Relaxed surfaces of SiNi8Ga4Mn2Al (R-3m)

Miller indices refer to the conventional cell with roughly a = 4.0 Å, c = 39.9 Å. A slab's termination, or an adsorbate's site, needn't be the most stable one. Unless it was free, the lattice is the bulk crystal's, which may come from another functional.

A (0001) slab (1 Al, 4 Ga, 2 Mn, 8 Ni and 1 Si atoms, net moment 0.1 μB), relaxed in r2SCAN with the first 6 atoms held:
16
Lattice="4.0473 0 0 -2.0237 3.5051 0 0 0 26.5635" pbc="T T F"
Mn 2.024 1.168 11.177
Ni 0 0 12.102
Ga 0 2.337 12.786
Ni 2.024 1.168 13.729
Al 0 0 14.524
Ni 0 2.337 15.318
Ni 0 0 7.402
Si 0 2.337 7.787
Ni 2.024 1.168 8.516
Ga 0 0 9.692
Ni 0 2.337 10.157
Ga 2.024 1.168 16.199
Ni 0 0 16.952
Mn 0 2.337 17.98
Ni 2.024 1.168 18.6
Ga 0 0 19.37

A (1 0 -1 16) slab (6 Al, 24 Ga, 12 Mn, 48 Ni and 6 Si atoms), relaxed in r2SCAN:
96
Lattice="4.0473 0 0 0 22.9653 0 0 0 24.7633" pbc="T T F"
Ga 2.024 5.954 7.048
Al 2.024 14.61 7.15
Ga 2.024 17.438 7.128
Ga 2.024 0.287 7.223
Mn 2.024 8.803 7.165
Ga 2.024 11.709 7.172
Mn 2.024 20.334 7.16
Ni 0 1.903 7.417
Si 2.024 3.189 7.368
Ni 0 10.418 7.358
Ni 0 13.195 7.368
Ni 0 15.996 7.422
Ni 0 18.723 7.427
Ni 0 21.934 7.382
Ni 0 4.505 7.537
Ni 0 7.129 7.529
Ga 0 8.868 9.163
Ni 2.024 13.178 9.212
Ga 0 20.356 9.215
Mn 0 0.293 9.342
Ni 2.024 1.768 9.262
Ni 2.024 4.657 9.322
Mn 0 11.716 9.346
Ni 2.024 16.019 9.303
Ni 2.024 18.869 9.335
Ni 2.024 21.758 9.307
Si 0 5.963 9.432
Ni 2.024 7.36 9.442
Ni 2.024 10.171 9.372
Ga 0 14.524 9.386
Al 0 17.431 9.356
Ga 0 3.083 9.523
Ga 2.024 11.723 11.237
Ga 2.024 0.247 11.319
Ni 0 4.644 11.336
Ni 0 7.536 11.275
Si 2.024 8.877 11.321
Mn 2.024 14.507 11.335
Ni 0 16.016 11.296
Ni 0 18.951 11.289
Al 2.024 20.353 11.313
Mn 2.024 3.099 11.407
Ni 0 10.197 11.441
Ga 2.024 17.408 11.381
Ni 0 21.741 11.369
Ni 0 1.595 11.488
Ga 2.024 5.945 11.476
Ni 0 12.965 11.539
Ni 2.024 7.569 13.224
Ni 2.024 10.336 13.325
Ga 0 14.588 13.288
Ni 2.024 18.938 13.274
Al 0 0.18 13.449
Ga 0 3.124 13.382
Mn 0 6.027 13.429
Si 0 11.658 13.443
Ni 2.024 15.89 13.428
Mn 0 17.434 13.356
Ga 0 20.286 13.443
Ni 2.024 21.757 13.394
Ni 2.024 1.582 13.473
Ni 2.024 4.517 13.467
Ga 0 8.81 13.529
Ni 2.024 12.998 13.489
Ga 2.024 17.451 15.24
Ni 0 13.174 15.323
Si 2.024 14.571 15.332
Ni 0 1.664 15.428
Al 2.024 3.101 15.407
Ga 2.024 6.009 15.377
Mn 2.024 8.817 15.419
Ni 0 10.363 15.391
Ni 0 15.877 15.442
Mn 2.024 20.24 15.421
Ga 2.024 0.177 15.548
Ni 0 4.513 15.461
Ni 0 18.765 15.501
Ni 0 21.74 15.455
Ni 0 7.354 15.552
Ga 2.024 11.666 15.602
Ni 2.024 13.405 17.235
Ni 2.024 16.03 17.227
Ni 2.024 1.809 17.336
Ni 2.024 4.537 17.34
Ni 2.024 18.631 17.346
Ni 2.024 7.337 17.396
Ni 2.024 10.116 17.405
Si 0 17.346 17.395
Ni 2.024 21.563 17.382
Ga 0 20.247 17.54
Mn 0 0.197 17.603
Ga 0 3.094 17.634
Al 0 5.923 17.614
Ga 0 8.825 17.59
Mn 0 11.731 17.599
Ga 0 14.581 17.717

A (11-20) slab (6 Al, 24 Ga, 12 Mn, 48 Ni and 6 Si atoms), relaxed in r2SCAN:
96
Lattice="7.0101 0 0 2.3367 13.3398 0 0 0 24.3983" pbc="T T F"
Ga 4.555 1.712 6.974
Mn 2.293 3.324 6.978
Ga 7.028 4.957 7
Ga 2.318 8.382 7
Mn 7.054 10.015 6.978
Ga 4.792 11.627 6.975
Al 4.673 6.67 7.068
Ni 6.89 2.36 7.185
Ni 4.724 4.166 7.188
Ni 2.303 5.914 7.247
Ni 7.044 7.425 7.247
Ni 4.623 9.173 7.188
Ni 2.456 10.979 7.185
Si 0 0 7.256
Ni 2.305 0.691 7.375
Ni 7.042 12.648 7.375
Ni 3.45 2.406 9.125
Ni 1.162 4.22 9.112
Ga 3.502 4.959 9.112
Ga 5.845 8.38 9.111
Ni 8.185 9.12 9.112
Ni 5.896 10.933 9.126
Si 3.505 0 9.222
Ga 1.112 1.763 9.157
Mn 5.821 3.316 9.157
Ni 5.853 5.853 9.172
Al 1.168 6.67 9.193
Ni 3.494 7.487 9.172
Mn 3.526 10.024 9.157
Ga 8.235 11.577 9.158
Ni 5.799 0.741 9.283
Ni 3.548 12.599 9.283
Si 0 0 11.21
Ni 2.337 0.721 11.202
Ga 4.621 1.799 11.179
Ni 6.972 2.306 11.187
Mn 2.293 3.334 11.186
Ni 4.63 4.266 11.153
Ga 6.999 4.916 11.179
Ni 2.327 5.876 11.187
Al 4.674 6.67 11.177
Ni 7.021 7.464 11.187
Ga 2.349 8.424 11.179
Ni 4.717 9.075 11.153
Mn 7.055 10.006 11.186
Ni 2.376 11.034 11.187
Ga 4.727 11.541 11.179
Ni 7.01 12.619 11.203
Si 3.505 0 13.188
Ni 5.842 0.721 13.196
Ga 1.116 1.799 13.219
Ni 3.466 2.306 13.211
Mn 5.798 3.334 13.212
Ni 1.125 4.266 13.245
Ga 3.494 4.916 13.219
Ni 5.832 5.876 13.211
Al 1.169 6.67 13.221
Ni 3.516 7.464 13.211
Ga 5.854 8.424 13.219
Ni 8.222 9.075 13.245
Mn 3.549 10.006 13.212
Ni 5.881 11.034 13.211
Ga 8.232 11.541 13.219
Ni 3.505 12.619 13.196
Ni 2.294 0.741 15.115
Ni 7.053 12.599 15.115
Si 0 0 15.176
Ga 4.617 1.763 15.241
Mn 2.316 3.316 15.241
Ni 2.348 5.853 15.226
Al 4.673 6.67 15.205
Ni 6.999 7.487 15.226
Mn 7.031 10.024 15.241
Ga 4.73 11.577 15.241
Ni 6.956 2.406 15.273
Ni 4.667 4.22 15.286
Ga 7.007 4.959 15.287
Ga 2.34 8.38 15.287
Ni 4.68 9.12 15.286
Ni 2.391 10.933 15.273
Ni 5.81 0.691 17.024
Ni 3.537 12.648 17.023
Si 3.505 0 17.142
Ni 3.385 2.36 17.213
Ni 1.218 4.166 17.21
Ni 5.808 5.914 17.151
Ni 3.539 7.425 17.151
Ni 8.128 9.173 17.21
Ni 5.961 10.979 17.213
Al 1.168 6.67 17.33
Ga 1.05 1.712 17.424
Mn 5.798 3.324 17.421
Ga 3.523 4.957 17.398
Ga 5.823 8.382 17.398
Mn 3.549 10.015 17.42
Ga 8.297 11.627 17.424

A (1 0 -1 10) slab (4 Al, 16 Ga, 8 Mn, 32 Ni and 4 Si atoms), relaxed in r2SCAN:
64
Lattice="4.0473 0 0 0 17.7329 0 0 0 24.8426" pbc="T T F"
Mn 0 7.587 7.171
Ni 0 0.215 7.631
Ga 2.024 1.468 7.739
Ni 2.024 9.067 7.693
Ga 0 10.373 7.772
Ni 0 2.864 8.214
Al 2.024 4.268 8.299
Ni 2.024 11.832 8.329
Si 0 13.097 8.571
Ga 0 15.822 8.74
Ni 0 5.53 8.85
Ga 2.024 6.99 8.979
Ni 2.024 14.342 8.975
Ni 2.024 17.061 9.238
Ni 0 8.385 9.493
Mn 0 0.907 9.78
Mn 2.024 9.863 9.881
Ni 2.024 2.428 10.026
Ni 0 11.324 10.123
Ga 0 3.653 10.491
Ga 2.024 12.572 10.635
Ni 2.024 5.164 10.726
Ni 0 14.2 10.777
Si 2.024 15.515 11.002
Al 0 6.558 11.066
Ni 2.024 7.907 11.449
Ga 2.024 0.471 11.507
Ni 0 16.707 11.557
Ga 0 9.389 11.751
Ni 0 1.564 12.218
Ni 2.024 10.689 12.215
Mn 2.024 3.192 12.382
Mn 0 12.232 12.46
Ni 0 4.735 12.628
Ni 2.024 13.859 12.626
Ga 2.024 6.034 13.091
Ga 0 14.953 13.336
Ni 2.024 16.45 13.284
Ni 0 7.515 13.393
Al 2.024 8.865 13.776
Si 0 17.641 13.842
Ni 2.024 1.224 14.066
Ni 0 10.26 14.116
Ga 0 2.852 14.208
Ga 2.024 11.771 14.352
Ni 2.024 4.099 14.72
Ni 0 12.996 14.817
Mn 0 5.561 14.961
Mn 2.024 14.517 15.064
Ni 2.024 7.039 15.349
Ni 0 16.096 15.606
Ni 0 1.082 15.867
Ga 0 8.434 15.863
Ni 2.024 9.894 15.992
Ga 2.024 17.335 16.104
Si 2.024 2.326 16.272
Ni 0 3.591 16.514
Al 0 11.155 16.543
Ni 2.024 12.56 16.628
Ga 2.024 5.052 17.07
Ni 0 6.358 17.149
Ga 0 13.955 17.104
Ni 2.024 15.209 17.212
Mn 2.024 7.837 17.672
